Relaxed crystal structures

CsLiF2 (C2/c), relaxed in r2SCAN+rVV10:
{"group": "C2/c", "cell": {"a": 5.953, "b": 11.492, "c": 8.069, "beta": 93.66}, "sites": [["Cs", "8f", 0.2611, 0.4085, 0.5706], ["Li", "8f", 0.2534, 0.3004, 0.1389], ["F", "8f", 0.2265, 0.3562, 0.9222], ["F", "4e", 0, 0.3251, 0.25], ["F", "4e", 0.5, 0.3664, 0.25]]}

CsLiF2 (I-42d), relaxed in r2SCAN+rVV10:
{"group": "I-42d", "cell": {"a": 5.995, "c": 7.514}, "sites": [["Cs", "4b", 0, 0, 0.5], ["Li", "4a", 0, 0, 0], ["F", "8d", 0.0974, 0.25, 0.125]]}

CsLi4F5 (I41/amd), relaxed in r2SCAN+rVV10:
{"group": "I4_1/amd", "origin": 1, "cell": {"a": 3.915, "c": 29.619}, "sites": [["Cs", "4a", 0, 0, 0], ["F", "4b", 0, 0, 0.5], ["Li", "8e", 0, 0, 0.0989], ["Li", "8e", 0, 0, 0.4296], ["F", "8e", 0, 0, 0.1621], ["F", "8e", 0, 0, 0.332]]}

CsLiF2 (P4/nmm), relaxed in r2SCAN+rVV10:
{"group": "P4/nmm", "origin": 2, "cell": {"a": 4.035, "c": 8.014}, "sites": [["Cs", "2c", 0.25, 0.25, 0.3157], ["Li", "2c", 0.25, 0.25, 0.9311], ["F", "2a", 0.75, 0.25, 0], ["F", "2c", 0.25, 0.25, 0.6997]]}

CsLi3F4 (P4/nmm), relaxed in r2SCAN+rVV10:
{"group": "P4/nmm", "origin": 2, "cell": {"a": 3.97, "c": 12.201}, "sites": [["Cs", "2c", 0.25, 0.25, 0.3838], ["Li", "2a", 0.75, 0.25, 0], ["Li", "2c", 0.25, 0.25, 0.1455], ["Li", "2c", 0.25, 0.25, 0.8055], ["F", "2c", 0.25, 0.25, 0.9971], ["F", "4f", 0.75, 0.25, 0.17], ["F", "2c", 0.25, 0.25, 0.6412]]}

Cs2Rb3Li2F7 (I4/mmm), relaxed in r2SCAN+rVV10:
{"group": "I4/mmm", "cell": {"a": 4.009, "c": 32.71}, "sites": [["Rb", "2a", 0, 0, 0], ["Rb", "4e", 0, 0, 0.4143], ["Cs", "4e", 0, 0, 0.1735], ["Li", "4e", 0, 0, 0.2674], ["F", "2b", 0, 0, 0.5], ["F", "4e", 0, 0, 0.0837], ["F", "4e", 0, 0, 0.3249], ["F", "4d", 0, 0.5, 0.25]]}

CsKF2 (Fd-3m), relaxed in r2SCAN+rVV10:
{"group": "Fd-3m", "origin": 2, "cell": {"a": 11.228}, "sites": [["Cs", "16c", 0, 0, 0], ["K", "16d", 0.5, 0.5, 0.5], ["F", "32e", 0.2606, 0.2606, 0.2606]]}

CsRb3F4 (Pm-3m), relaxed in r2SCAN+rVV10:
{"group": "Pm-3m", "cell": {"a": 5.698}, "sites": [["Cs", "1a", 0, 0, 0], ["Rb", "3c", 0, 0.5, 0.5], ["F", "1b", 0.5, 0.5, 0.5], ["F", "3d", 0.5, 0, 0]]}
